Relaxed structures from a DFT study of gaseous InH2(OiPr); name: dihydrido(isopropoxo)indium

They can include metastable forms and fragments. An ion may have rearranged or come apart. Learned potentials proposed many of the starting structures.

The neutral form of InH2(OiPr) (3 C, 9 H, 1 In and 1 O atoms, singlet), relaxed in ωB97X-D3(BJ):
14
pbc="F F F"
In -1.79 -1.619 -1.232
H -2.715 -1.807 0.197
H -1.939 -2.2 -2.826
C 0.022 1.649 0.129
C 0.118 0.132 0.266
C 1.511 -0.312 0.705
O -0.193 -0.475 -0.977
H 0.265 2.154 1.078
H -0.995 1.947 -0.172
H 0.724 2 -0.645
H -0.606 -0.187 1.047
H 2.254 -0.012 -0.051
H 1.79 0.139 1.671
H 1.552 -1.408 0.808

The cation of InH2(OiPr) (3 C, 9 H, 1 In and 1 O atoms, charge +1, doublet), relaxed in ωB97X-D3(BJ):
14
pbc="F F F"
In 0.379 -2.35 -0.982
H 1.675 -1.759 -1.86
H -0.583 -3.457 -0.178
C -0.112 1.683 -0.585
C -0.654 0.42 0.168
C 0.266 -0.084 1.268
O -0.883 -0.514 -0.818
H -0.005 2.477 0.168
H -0.815 2.003 -1.364
H 0.869 1.461 -1.029
H -1.654 0.727 0.542
H 1.273 -0.3 0.866
H 0.399 0.674 2.054
H -0.155 -0.981 1.751

The anion of InH2(OiPr) (3 C, 9 H, 1 In and 1 O atoms, charge -1, doublet), relaxed in ωB97X-D3(BJ):
14
pbc="F F F"
In -1.159 -2.159 -1.242
H -0.92 -2.61 -2.952
H -0.191 -3.114 -0.071
C 1.267 1.258 -0.094
C 0.234 0.146 0.136
C -0.855 0.615 1.114
O -0.304 -0.244 -1.084
H 1.745 1.581 0.85
H 0.777 2.131 -0.559
H 2.05 0.903 -0.783
H 0.768 -0.702 0.629
H -0.432 0.923 2.089
H -1.405 1.468 0.679
H -1.578 -0.198 1.287
